Relaxed structures from a DFT study of acetic acid adsorbed on TiN(111), with a full layer of NH in the places of the next N

They can include metastable forms and reference structures, such as a clean host or a free molecule. Learned potentials proposed many of the starting structures, and made any amorphous part.

A slab (C2H16N48O14Ti48), relaxed in r2SCAN+rVV10 with the first 48 atoms held:
128
Lattice="10.3475 0 0 -5.1737 8.9612 0 0 0 31" pbc="T T F"
O 1.725 0 5
O 6.898 0 5
O -0.862 1.494 5
O 4.311 1.494 5
O 1.725 2.987 5
O 6.898 2.987 5
O -0.862 4.481 5
O 4.311 4.481 5
O -3.449 5.974 5
O 1.725 5.974 5
O -0.862 7.468 5
O 4.311 7.468 5
Ti 3.449 0 5.95
Ti 8.623 0 5.95
Ti 0.862 1.494 5.95
Ti 6.036 1.494 5.95
Ti -1.725 2.987 5.95
Ti 3.449 2.987 5.95
Ti 0.862 4.481 5.95
Ti 6.036 4.481 5.95
Ti -1.725 5.974 5.95
Ti 3.449 5.974 5.95
Ti -4.311 7.468 5.95
Ti 0.862 7.468 5.95
N 0 0 7.17
N 5.174 0 7.17
N 2.587 1.494 7.17
N 7.761 1.494 7.17
N 0 2.987 7.17
N 5.174 2.987 7.17
N -2.587 4.481 7.17
N 2.587 4.481 7.17
N 0 5.974 7.17
N 5.174 5.974 7.17
N -2.587 7.468 7.17
N 2.587 7.468 7.17
Ti 1.725 0 8.389
Ti 6.898 0 8.389
Ti -0.862 1.494 8.389
Ti 4.311 1.494 8.389
Ti 1.725 2.987 8.389
Ti 6.898 2.987 8.389
Ti -0.862 4.481 8.389
Ti 4.311 4.481 8.389
Ti -3.449 5.974 8.389
Ti 1.725 5.974 8.389
Ti -0.862 7.468 8.389
Ti 4.311 7.468 8.389
N 3.449 0.001 9.611
N 8.624 0 9.612
N 0.863 1.493 9.613
N 6.036 1.494 9.611
N -1.724 2.986 9.608
N 3.449 2.986 9.612
N 0.863 4.48 9.609
N 6.035 4.481 9.61
N -1.725 5.975 9.609
N 3.45 5.975 9.611
N -4.312 7.468 9.612
N 0.864 7.469 9.609
Ti 5.177 0 10.834
Ti 2.588 1.49 10.844
Ti 7.763 1.496 10.834
Ti -0.002 2.993 10.834
Ti 5.174 2.99 10.835
Ti 2.586 4.481 10.834
Ti 7.759 4.478 10.826
Ti 0.004 5.976 10.826
Ti 5.174 5.972 10.836
Ti -2.588 7.471 10.835
Ti 2.585 7.469 10.834
Ti -5.17 8.959 10.843
N -0.862 4.482 12.045
N 6.893 5.975 12.044
N -0.86 7.473 12.044
N 6.898 0 12.052
N -0.863 1.496 12.051
N 4.312 1.49 12.055
N 1.724 2.989 12.051
N 6.899 2.987 12.052
N 4.312 4.482 12.052
N 1.725 5.975 12.052
N 4.315 7.466 12.054
N -3.447 8.957 12.065
Ti -1.717 5.967 13.237
Ti 3.447 0.004 13.303
Ti 8.618 0.005 13.28
Ti 0.862 1.503 13.284
Ti 6.03 1.492 13.286
Ti -1.725 2.989 13.288
Ti 3.454 2.999 13.28
Ti 0.867 4.486 13.288
Ti 6.046 4.485 13.287
Ti 3.459 5.982 13.286
Ti -4.305 7.475 13.306
Ti 0.86 7.464 13.287
N 10.339 0.005 14.354
N 2.588 1.505 14.353
N 7.76 1.493 14.355
N -0.001 2.99 14.358
N 5.174 2.989 14.354
N -2.582 4.489 14.351
N 2.589 4.482 14.356
N -0.008 5.975 14.351
N 5.179 5.974 14.363
N -2.591 7.475 14.379
N 2.586 7.469 14.354
N -0.001 8.957 14.363
H -2.336 7.039 15.268
H 10.267 0.03 15.365
H 7.748 1.492 15.37
H 2.589 1.57 15.366
H -0.01 2.987 15.372
H 5.177 2.986 15.368
H -2.56 4.519 15.365
H 2.578 4.483 15.37
H -0.062 5.964 15.365
H 5.193 5.954 15.378
H 2.57 7.458 15.368
H -0.006 8.925 15.378
H -3.167 8.46 15.854
O -3.335 8.751 16.796
O -2.214 6.861 17.282
C -2.804 7.862 17.637
C -3.024 8.245 19.07
H 2.602 0.257 19.263
H -4.093 8.346 19.264
H -2.593 7.495 19.726

A slab (C2H16N48O14Ti48), relaxed in r2SCAN+rVV10 with the first 48 atoms held:
128
Lattice="10.3475 0 0 -5.1737 8.9612 0 0 0 31" pbc="T T F"
O 1.725 0 5
O 6.898 0 5
O -0.862 1.494 5
O 4.311 1.494 5
O 1.725 2.987 5
O 6.898 2.987 5
O -0.862 4.481 5
O 4.311 4.481 5
O -3.449 5.974 5
O 1.725 5.974 5
O -0.862 7.468 5
O 4.311 7.468 5
Ti 3.449 0 5.95
Ti 8.623 0 5.95
Ti 0.862 1.494 5.95
Ti 6.036 1.494 5.95
Ti -1.725 2.987 5.95
Ti 3.449 2.987 5.95
Ti 0.862 4.481 5.95
Ti 6.036 4.481 5.95
Ti -1.725 5.974 5.95
Ti 3.449 5.974 5.95
Ti -4.311 7.468 5.95
Ti 0.862 7.468 5.95
N 0 0 7.17
N 5.174 0 7.17
N 2.587 1.494 7.17
N 7.761 1.494 7.17
N 0 2.987 7.17
N 5.174 2.987 7.17
N -2.587 4.481 7.17
N 2.587 4.481 7.17
N 0 5.974 7.17
N 5.174 5.974 7.17
N -2.587 7.468 7.17
N 2.587 7.468 7.17
Ti 1.725 0 8.389
Ti 6.898 0 8.389
Ti -0.862 1.494 8.389
Ti 4.311 1.494 8.389
Ti 1.725 2.987 8.389
Ti 6.898 2.987 8.389
Ti -0.862 4.481 8.389
Ti 4.311 4.481 8.389
Ti -3.449 5.974 8.389
Ti 1.725 5.974 8.389
Ti -0.862 7.468 8.389
Ti 4.311 7.468 8.389
N 3.451 0 9.611
N 8.622 0.001 9.609
N 0.863 1.495 9.61
N 6.035 1.493 9.612
N -1.725 2.988 9.611
N 3.449 2.987 9.612
N 0.862 4.482 9.612
N 6.037 4.48 9.609
N -1.724 5.974 9.612
N 3.448 5.974 9.609
N -4.311 7.468 9.609
N 0.862 7.468 9.613
Ti -0.001 0.004 10.827
Ti 5.17 0 10.844
Ti 2.585 1.496 10.835
Ti 7.762 1.493 10.834
Ti 0.002 2.987 10.834
Ti 5.176 2.989 10.835
Ti 2.588 4.484 10.834
Ti 7.758 4.479 10.835
Ti -0.004 5.976 10.843
Ti 5.172 5.972 10.826
Ti -2.583 7.469 10.835
Ti 2.593 7.469 10.834
N 1.728 0.005 12.045
N -3.446 5.97 12.043
N 4.313 7.468 12.045
N 6.901 0 12.051
N -0.862 1.494 12.052
N 4.308 1.492 12.055
N 1.725 2.986 12.052
N 6.899 2.988 12.052
N -0.865 4.482 12.054
N 4.312 4.481 12.052
N 1.727 5.974 12.051
N -0.867 7.468 12.065
Ti 6.026 7.471 13.237
Ti 8.625 0.007 13.288
Ti 0.861 1.49 13.287
Ti 6.043 1.504 13.28
Ti -1.723 3 13.286
Ti 3.452 2.982 13.286
Ti 0.87 4.479 13.28
Ti 6.035 4.492 13.287
Ti -1.72 5.981 13.303
Ti 3.452 5.975 13.288
Ti 0.871 7.472 13.284
Ti -1.721 8.96 13.307
N 5.183 0.006 14.354
N 2.584 1.491 14.363
N 7.761 1.496 14.356
N 0.002 2.987 14.354
N 5.175 2.989 14.354
N -2.589 4.485 14.363
N 2.588 4.48 14.355
N 0.01 5.968 14.352
N 5.179 5.982 14.351
N -2.578 7.467 14.38
N 2.589 7.469 14.358
N -5.169 8.955 14.351
H -3.08 7.432 15.27
H 5.246 0.045 15.366
H 2.562 1.473 15.378
H 7.766 1.489 15.37
H -0.001 2.97 15.368
H 5.172 2.991 15.368
H 2.594 4.469 15.37
H 7.73 4.492 15.377
H 0.063 5.924 15.364
H 5.199 6.014 15.366
H 2.591 7.459 15.372
H 5.192 8.901 15.365
H -1.429 7.479 15.857
O -1.089 7.455 16.796
O -3.279 7.301 17.289
C -2.117 7.344 17.64
C -1.664 7.283 19.068
H -0.959 6.461 19.198
H -1.133 8.202 19.322
H -2.52 7.154 19.723

A slab (C2H16N48O14Ti48), relaxed in r2SCAN+rVV10 with the first 48 atoms held:
128
Lattice="10.3475 0 0 -5.1737 8.9612 0 0 0 31" pbc="T T F"
O 1.725 0 5
O 6.898 0 5
O -0.862 1.494 5
O 4.311 1.494 5
O 1.725 2.987 5
O 6.898 2.987 5
O -0.862 4.481 5
O 4.311 4.481 5
O -3.449 5.974 5
O 1.725 5.974 5
O -0.862 7.468 5
O 4.311 7.468 5
Ti 3.449 0 5.95
Ti 8.623 0 5.95
Ti 0.862 1.494 5.95
Ti 6.036 1.494 5.95
Ti -1.725 2.987 5.95
Ti 3.449 2.987 5.95
Ti 0.862 4.481 5.95
Ti 6.036 4.481 5.95
Ti -1.725 5.974 5.95
Ti 3.449 5.974 5.95
Ti -4.311 7.468 5.95
Ti 0.862 7.468 5.95
N 0 0 7.17
N 5.174 0 7.17
N 2.587 1.494 7.17
N 7.761 1.494 7.17
N 0 2.987 7.17
N 5.174 2.987 7.17
N -2.587 4.481 7.17
N 2.587 4.481 7.17
N 0 5.974 7.17
N 5.174 5.974 7.17
N -2.587 7.468 7.17
N 2.587 7.468 7.17
Ti 1.725 0 8.389
Ti 6.898 0 8.389
Ti -0.862 1.494 8.389
Ti 4.311 1.494 8.389
Ti 1.725 2.987 8.389
Ti 6.898 2.987 8.389
Ti -0.862 4.481 8.389
Ti 4.311 4.481 8.389
Ti -3.449 5.974 8.389
Ti 1.725 5.974 8.389
Ti -0.862 7.468 8.389
Ti 4.311 7.468 8.389
N 3.45 0 9.612
N 8.622 0 9.611
N 0.864 1.493 9.61
N 6.036 1.493 9.611
N -1.725 2.987 9.609
N 3.45 2.987 9.611
N 0.864 4.482 9.609
N 6.035 4.481 9.609
N -1.724 5.976 9.609
N 3.449 5.975 9.612
N -4.312 7.469 9.611
N 0.863 7.468 9.613
Ti 0.003 0.002 10.836
Ti 5.178 0.005 10.843
Ti 2.587 1.494 10.835
Ti 7.76 1.492 10.835
Ti 0.004 2.988 10.827
Ti 5.174 2.992 10.835
Ti -2.589 4.485 10.827
Ti 2.586 4.481 10.833
Ti -0.003 5.97 10.834
Ti 5.174 5.974 10.834
Ti -2.586 7.467 10.834
Ti 2.588 7.474 10.844
N -0.86 1.489 12.045
N 6.893 2.987 12.044
N -0.862 4.481 12.045
N 1.724 0.001 12.052
N 6.901 0.005 12.066
N 4.315 1.496 12.054
N 1.725 2.988 12.052
N 4.312 4.48 12.052
N -3.449 5.974 12.052
N 1.724 5.973 12.05
N -0.863 7.466 12.05
N 4.311 7.473 12.055
Ti -1.716 3.002 13.236
Ti 3.443 0.002 13.28
Ti 8.62 0.006 13.307
Ti 0.86 1.504 13.287
Ti 6.04 1.494 13.302
Ti 3.459 2.986 13.286
Ti 0.868 4.483 13.288
Ti 6.046 4.483 13.287
Ti -1.725 5.979 13.288
Ti 3.454 5.971 13.28
Ti 0.861 7.467 13.285
Ti 6.03 7.476 13.286
N -0.001 0.006 14.364
N 2.587 1.494 14.354
N 7.757 1.488 14.379
N -0.008 2.988 14.351
N 5.18 2.989 14.363
N -2.583 4.473 14.351
N 2.589 4.481 14.355
N -0.001 5.973 14.357
N 5.174 5.974 14.354
N -2.588 7.469 14.355
N 2.587 7.458 14.354
N -0.01 8.957 14.353
H 7.986 1.929 15.273
H -0.004 0.017 15.379
H 2.572 1.487 15.368
H -0.059 2.985 15.365
H 5.197 2.992 15.378
H 7.784 4.425 15.365
H 2.581 4.463 15.37
H -0.009 5.959 15.372
H 5.176 5.957 15.368
H 2.589 7.372 15.365
H -2.599 7.451 15.37
H -0.078 8.918 15.364
H 7.185 0.485 15.857
O 7.008 0.199 16.798
O 8.021 2.148 17.286
C 7.469 1.125 17.64
C 7.228 0.749 19.072
H 6.168 0.549 19.23
H 2.591 8.788 19.299
H 7.565 1.546 19.727

A slab (C2H16N48O14Ti48), relaxed in r2SCAN+rVV10 with the first 48 atoms held:
128
Lattice="10.3475 0 0 -5.1737 8.9612 0 0 0 31" pbc="T T F"
O 1.725 0 5
O 6.898 0 5
O -0.862 1.494 5
O 4.311 1.494 5
O 1.725 2.987 5
O 6.898 2.987 5
O -0.862 4.481 5
O 4.311 4.481 5
O -3.449 5.974 5
O 1.725 5.974 5
O -0.862 7.468 5
O 4.311 7.468 5
Ti 3.449 0 5.95
Ti 8.623 0 5.95
Ti 0.862 1.494 5.95
Ti 6.036 1.494 5.95
Ti -1.725 2.987 5.95
Ti 3.449 2.987 5.95
Ti 0.862 4.481 5.95
Ti 6.036 4.481 5.95
Ti -1.725 5.974 5.95
Ti 3.449 5.974 5.95
Ti -4.311 7.468 5.95
Ti 0.862 7.468 5.95
N 0 0 7.17
N 5.174 0 7.17
N 2.587 1.494 7.17
N 7.761 1.494 7.17
N 0 2.987 7.17
N 5.174 2.987 7.17
N -2.587 4.481 7.17
N 2.587 4.481 7.17
N 0 5.974 7.17
N 5.174 5.974 7.17
N -2.587 7.468 7.17
N 2.587 7.468 7.17
Ti 1.725 0 8.389
Ti 6.898 0 8.389
Ti -0.862 1.494 8.389
Ti 4.311 1.494 8.389
Ti 1.725 2.987 8.389
Ti 6.898 2.987 8.389
Ti -0.862 4.481 8.389
Ti 4.311 4.481 8.389
Ti -3.449 5.974 8.389
Ti 1.725 5.974 8.389
Ti -0.862 7.468 8.389
Ti 4.311 7.468 8.389
N 3.449 0 9.613
N 8.623 0 9.609
N 0.864 1.494 9.611
N 6.035 1.494 9.609
N -1.724 2.989 9.609
N 3.449 2.986 9.612
N 0.862 4.48 9.612
N 6.036 4.481 9.611
N -1.725 5.975 9.612
N 3.45 5.973 9.61
N -4.311 7.468 9.612
N 0.861 7.468 9.609
Ti 0.004 0.001 10.835
Ti 5.18 0.001 10.834
Ti 2.583 1.493 10.844
Ti 7.76 1.498 10.827
Ti -0.002 2.99 10.835
Ti 5.175 2.987 10.834
Ti -2.585 4.48 10.834
Ti 2.589 4.482 10.835
Ti 0.001 5.977 10.834
Ti 5.171 5.973 10.836
Ti -2.591 7.47 10.843
Ti 2.585 7.465 10.826
N 6.9 0.001 12.045
N -0.859 1.498 12.044
N 4.314 7.464 12.044
N 1.72 0 12.065
N 4.314 1.494 12.051
N 1.721 2.985 12.055
N 6.899 2.987 12.052
N -0.862 4.48 12.052
N 4.312 4.482 12.052
N 1.725 5.975 12.052
N 6.895 5.976 12.054
N -0.86 7.468 12.051
Ti 8.612 0.004 13.236
Ti 3.457 0.004 13.284
Ti 0.865 1.492 13.306
Ti 6.038 1.501 13.288
Ti 3.456 2.998 13.28
Ti 8.621 2.983 13.287
Ti 0.864 4.475 13.285
Ti 6.038 4.493 13.287
Ti -1.717 5.972 13.28
Ti 3.448 5.985 13.287
Ti -4.308 7.476 13.304
Ti 0.865 7.468 13.289
N 0.008 -0.001 14.379
N 5.176 0.001 14.358
N 2.596 1.5 14.354
N 7.765 1.487 14.351
N -0.003 2.984 14.364
N 5.174 2.989 14.356
N -2.585 4.481 14.354
N 2.588 4.482 14.354
N 0 5.974 14.355
N 5.171 5.979 14.363
N -2.577 7.462 14.353
N 2.592 7.476 14.351
H 4.678 8.934 15.269
H 7.78 1.433 15.365
H 2.656 1.537 15.366
H -0.027 2.966 15.378
H 5.179 2.982 15.37
H 2.585 4.484 15.368
H 7.759 4.463 15.368
H 0.006 5.963 15.37
H 5.144 5.985 15.377
H -2.524 7.416 15.364
H 2.611 7.508 15.366
H 0.004 8.952 15.373
H 1.153 0.004 15.858
O -3.683 8.949 16.799
O 4.47 8.835 17.285
C -4.716 8.871 17.64
C -4.272 8.843 19.073
H -3.527 8.06 19.218
H 1.382 0.83 19.32
H 5.221 8.682 19.723

A slab (H12N48O12Ti48), relaxed in r2SCAN+rVV10 with the first 48 atoms held:
120
Lattice="10.3475 0 0 -5.1737 8.9612 0 0 0 27" pbc="T T F"
O 1.725 0 5
O 6.898 0 5
O -0.862 1.494 5
O 4.311 1.494 5
O 1.725 2.987 5
O 6.898 2.987 5
O -0.862 4.481 5
O 4.311 4.481 5
O -3.449 5.974 5
O 1.725 5.974 5
O -0.862 7.468 5
O 4.311 7.468 5
Ti 3.449 0 5.95
Ti 8.623 0 5.95
Ti 0.862 1.494 5.95
Ti 6.036 1.494 5.95
Ti -1.725 2.987 5.95
Ti 3.449 2.987 5.95
Ti 0.862 4.481 5.95
Ti 6.036 4.481 5.95
Ti -1.725 5.974 5.95
Ti 3.449 5.974 5.95
Ti -4.311 7.468 5.95
Ti 0.862 7.468 5.95
N 0 0 7.17
N 5.174 0 7.17
N 2.587 1.494 7.17
N 7.761 1.494 7.17
N 0 2.987 7.17
N 5.174 2.987 7.17
N -2.587 4.481 7.17
N 2.587 4.481 7.17
N 0 5.974 7.17
N 5.174 5.974 7.17
N -2.587 7.468 7.17
N 2.587 7.468 7.17
Ti 1.725 0 8.389
Ti 6.898 0 8.389
Ti -0.862 1.494 8.389
Ti 4.311 1.494 8.389
Ti 1.725 2.987 8.389
Ti 6.898 2.987 8.389
Ti -0.862 4.481 8.389
Ti 4.311 4.481 8.389
Ti -3.449 5.974 8.389
Ti 1.725 5.974 8.389
Ti -0.862 7.468 8.389
Ti 4.311 7.468 8.389
N 3.449 0 9.611
N 8.623 0 9.611
N 0.862 1.494 9.611
N 6.036 1.494 9.611
N -1.724 2.987 9.611
N 3.449 2.987 9.611
N 0.863 4.481 9.611
N 6.036 4.481 9.611
N -1.724 5.974 9.611
N 3.449 5.974 9.611
N -4.311 7.468 9.611
N 0.862 7.468 9.611
Ti 0.001 0.001 10.835
Ti 5.174 0.001 10.835
Ti 2.587 1.494 10.835
Ti 7.762 1.494 10.835
Ti 0 2.988 10.835
Ti 5.174 2.988 10.835
Ti -2.586 4.481 10.835
Ti 2.587 4.481 10.835
Ti 0.001 5.975 10.835
Ti 5.175 5.975 10.835
Ti -2.587 7.469 10.835
Ti 2.587 7.469 10.835
N 1.725 0 12.052
N 6.899 0 12.052
N -0.862 1.494 12.052
N 4.312 1.494 12.052
N 1.725 2.987 12.052
N 6.899 2.987 12.052
N -0.862 4.481 12.052
N 4.312 4.481 12.052
N -3.449 5.974 12.052
N 1.725 5.974 12.052
N -0.862 7.468 12.052
N 4.312 7.468 12.052
Ti 3.451 0.004 13.285
Ti 8.625 0.004 13.285
Ti 0.864 1.497 13.284
Ti 6.038 1.497 13.284
Ti -1.722 2.991 13.285
Ti 3.452 2.991 13.285
Ti 0.864 4.484 13.284
Ti 6.038 4.484 13.285
Ti -1.722 5.977 13.284
Ti 3.451 5.978 13.284
Ti -4.309 7.471 13.285
Ti 0.864 7.471 13.285
N 0.001 0.001 14.356
N 5.174 0.001 14.356
N 2.587 1.494 14.356
N 7.761 1.494 14.356
N 0.001 2.988 14.356
N 5.174 2.988 14.356
N -2.586 4.481 14.356
N 2.587 4.481 14.356
N 0.001 5.975 14.356
N 5.174 5.975 14.356
N -2.586 7.469 14.356
N 2.588 7.468 14.356
H 2.581 1.485 15.37
H 7.756 1.485 15.37
H -0.005 2.978 15.37
H 5.169 2.979 15.37
H 2.582 4.472 15.37
H 7.756 4.472 15.37
H -0.006 5.965 15.37
H 5.168 5.966 15.37
H -2.592 7.46 15.37
H 2.582 7.459 15.37
H -0.005 8.953 15.37
H 5.168 8.953 15.37

A slab (C2H16N48O14Ti48), relaxed in rev-vdW-DF2 with the first 48 atoms held:
128
Lattice="10.362 0 0 -5.181 8.9737 0 0 0 31.0434" pbc="T T F"
O 1.727 0 5.007
O 6.908 0 5.007
O -0.863 1.496 5.007
O 4.317 1.496 5.007
O 1.727 2.991 5.007
O 6.908 2.991 5.007
O -0.863 4.487 5.007
O 4.317 4.487 5.007
O -3.454 5.982 5.007
O 1.727 5.982 5.007
O -0.863 7.479 5.007
O 4.317 7.479 5.007
Ti 3.454 0 5.958
Ti 8.635 0 5.958
Ti 0.863 1.496 5.958
Ti 6.045 1.496 5.958
Ti -1.727 2.991 5.958
Ti 3.454 2.991 5.958
Ti 0.863 4.487 5.958
Ti 6.045 4.487 5.958
Ti -1.727 5.982 5.958
Ti 3.454 5.982 5.958
Ti -4.317 7.479 5.958
Ti 0.863 7.479 5.958
N 0 0 7.18
N 5.181 0 7.18
N 2.591 1.496 7.18
N 7.772 1.496 7.18
N 0 2.991 7.18
N 5.181 2.991 7.18
N -2.591 4.487 7.18
N 2.591 4.487 7.18
N 0 5.982 7.18
N 5.181 5.982 7.18
N -2.591 7.479 7.18
N 2.591 7.479 7.18
Ti 1.727 0 8.401
Ti 6.908 0 8.401
Ti -0.863 1.496 8.401
Ti 4.317 1.496 8.401
Ti 1.727 2.991 8.401
Ti 6.908 2.991 8.401
Ti -0.863 4.487 8.401
Ti 4.317 4.487 8.401
Ti -3.454 5.982 8.401
Ti 1.727 5.982 8.401
Ti -0.863 7.479 8.401
Ti 4.317 7.479 8.401
N 3.454 0.001 9.625
N 8.636 0.001 9.625
N 0.864 1.496 9.626
N 6.044 1.496 9.624
N -1.726 2.991 9.621
N 3.454 2.991 9.625
N 0.865 4.487 9.622
N 6.043 4.487 9.623
N -1.727 5.984 9.622
N 3.455 5.983 9.624
N -4.317 7.479 9.625
N 0.865 7.48 9.622
Ti 7.774 1.498 10.849
Ti -0.002 2.998 10.849
Ti 2.59 4.488 10.85
Ti 7.77 4.485 10.842
Ti 0.005 5.985 10.842
Ti 2.589 7.48 10.85
Ti 5.185 0.001 10.85
Ti 2.592 1.493 10.859
Ti 5.182 2.994 10.85
Ti 5.182 5.981 10.852
Ti -2.591 7.482 10.852
Ti -5.177 8.972 10.859
N 6.907 0 12.067
N -0.864 1.498 12.066
N 4.318 1.492 12.07
N 1.726 2.994 12.066
N 6.908 2.992 12.068
N -0.864 4.489 12.061
N 4.319 4.489 12.068
N 1.727 5.984 12.068
N 6.903 5.984 12.061
N -0.861 7.483 12.06
N 4.322 7.477 12.07
N -3.451 8.97 12.082
Ti 3.451 0.003 13.32
Ti 8.629 0.004 13.294
Ti 0.863 1.504 13.299
Ti 6.038 1.495 13.3
Ti -1.728 2.992 13.302
Ti 3.459 3.003 13.295
Ti 0.868 4.491 13.302
Ti 6.055 4.491 13.301
Ti -1.719 5.973 13.252
Ti 3.463 5.99 13.301
Ti -4.311 7.485 13.324
Ti 0.86 7.474 13.301
N 10.351 0.006 14.379
N 2.592 1.509 14.378
N 7.771 1.495 14.381
N 0 2.993 14.383
N 5.182 2.993 14.38
N -2.586 4.494 14.376
N 2.592 4.489 14.381
N -0.008 5.983 14.376
N 5.186 5.982 14.39
N -2.595 7.487 14.409
N 2.59 7.48 14.379
N -0.002 8.97 14.389
H -2.327 7.04 15.3
H 10.281 0.034 15.399
H 7.76 1.495 15.405
H 2.593 1.574 15.399
H -0.008 2.992 15.407
H 5.184 2.992 15.403
H -2.563 4.519 15.4
H 2.583 4.491 15.405
H -0.054 5.971 15.4
H 5.196 5.961 15.413
H 2.575 7.471 15.403
H 0 8.941 15.413
H -3.169 8.46 15.889
O -3.336 8.764 16.841
O -2.187 6.878 17.337
C -2.786 7.883 17.692
C -2.994 8.282 19.13
H 2.628 0.299 19.308
H -4.069 8.365 19.342
H -2.535 7.543 19.792

A slab (C2H16N48O14Ti48), relaxed in vdW-DF2 with the first 48 atoms held:
128
Lattice="10.6041 0 0 -5.3021 9.1834 0 0 0 31.7688" pbc="T T F"
O 1.768 0 5.124
O 7.069 0 5.124
O -0.883 1.531 5.124
O 4.418 1.531 5.124
O 1.768 3.061 5.124
O 7.069 3.061 5.124
O -0.883 4.592 5.124
O 4.418 4.592 5.124
O -3.535 6.122 5.124
O 1.768 6.122 5.124
O -0.883 7.653 5.124
O 4.418 7.653 5.124
Ti 3.534 0 6.098
Ti 8.837 0 6.098
Ti 0.883 1.531 6.098
Ti 6.186 1.531 6.098
Ti -1.768 3.061 6.098
Ti 3.534 3.061 6.098
Ti 0.883 4.592 6.098
Ti 6.186 4.592 6.098
Ti -1.768 6.122 6.098
Ti 3.534 6.122 6.098
Ti -4.418 7.653 6.098
Ti 0.883 7.653 6.098
N 0 0 7.348
N 5.302 0 7.348
N 2.651 1.531 7.348
N 7.953 1.531 7.348
N 0 3.061 7.348
N 5.302 3.061 7.348
N -2.651 4.592 7.348
N 2.651 4.592 7.348
N 0 6.122 7.348
N 5.302 6.122 7.348
N -2.651 7.653 7.348
N 2.651 7.653 7.348
Ti 1.768 0 8.597
Ti 7.069 0 8.597
Ti -0.883 1.531 8.597
Ti 4.418 1.531 8.597
Ti 1.768 3.061 8.597
Ti 7.069 3.061 8.597
Ti -0.883 4.592 8.597
Ti 4.418 4.592 8.597
Ti -3.535 6.122 8.597
Ti 1.768 6.122 8.597
Ti -0.883 7.653 8.597
Ti 4.418 7.653 8.597
N 3.534 0.001 9.849
N 8.838 0 9.848
N 0.884 1.53 9.85
N 6.185 1.53 9.848
N -1.767 3.061 9.845
N 3.534 3.061 9.848
N 0.884 4.591 9.845
N 6.185 4.593 9.846
N -1.768 6.123 9.846
N 3.536 6.123 9.848
N -4.418 7.654 9.849
N 0.884 7.654 9.846
Ti 5.306 0 11.104
Ti 2.654 1.528 11.112
Ti 7.956 1.534 11.1
Ti -0.003 3.069 11.102
Ti 5.303 3.065 11.101
Ti 2.65 4.592 11.101
Ti 7.952 4.588 11.094
Ti 0.005 6.124 11.094
Ti 5.303 6.121 11.105
Ti -2.653 7.658 11.106
Ti 2.648 7.655 11.1
Ti -5.299 9.18 11.112
N 7.069 0 12.345
N -0.885 1.533 12.345
N 4.419 1.528 12.348
N 1.766 3.063 12.345
N 7.07 3.062 12.346
N -0.883 4.592 12.34
N 4.419 4.593 12.346
N 1.767 6.123 12.346
N 7.065 6.122 12.341
N -0.881 7.657 12.34
N 4.421 7.651 12.349
N -3.533 9.18 12.362
Ti 3.53 0.003 13.638
Ti 8.828 0.003 13.605
Ti 0.883 1.538 13.614
Ti 6.178 1.53 13.613
Ti 3.541 3.075 13.607
Ti 8.836 3.059 13.62
Ti 0.889 4.595 13.62
Ti 6.196 4.596 13.618
Ti -1.759 6.112 13.567
Ti 3.543 6.132 13.613
Ti 0.879 7.649 13.618
Ti -4.41 7.661 13.644
N 10.594 0.005 14.696
N 2.653 1.543 14.694
N 7.952 1.529 14.694
N -0.001 3.063 14.698
N 5.302 3.063 14.692
N -2.647 4.596 14.689
N 2.653 4.593 14.694
N -0.006 6.122 14.689
N 5.306 6.122 14.703
N -2.651 7.653 14.709
N 2.649 7.654 14.692
N -0.002 9.179 14.702
H 10.495 0.038 15.709
H 7.942 1.528 15.713
H 2.665 1.631 15.709
H -0.006 3.062 15.717
H 5.306 3.062 15.712
H -2.628 4.624 15.708
H 2.649 4.597 15.713
H -0.049 6.118 15.708
H 5.306 6.099 15.722
H -2.457 7.346 15.663
H 2.639 7.648 15.711
H 0.007 9.16 15.722
H -3.354 8.832 16.436
O -3.505 9.126 17.368
O -2.298 7.252 17.855
C -2.908 8.242 18.226
C -3.107 8.655 19.671
H 2.6 0.472 19.829
H -4.173 8.695 19.9
H -2.613 7.944 20.326
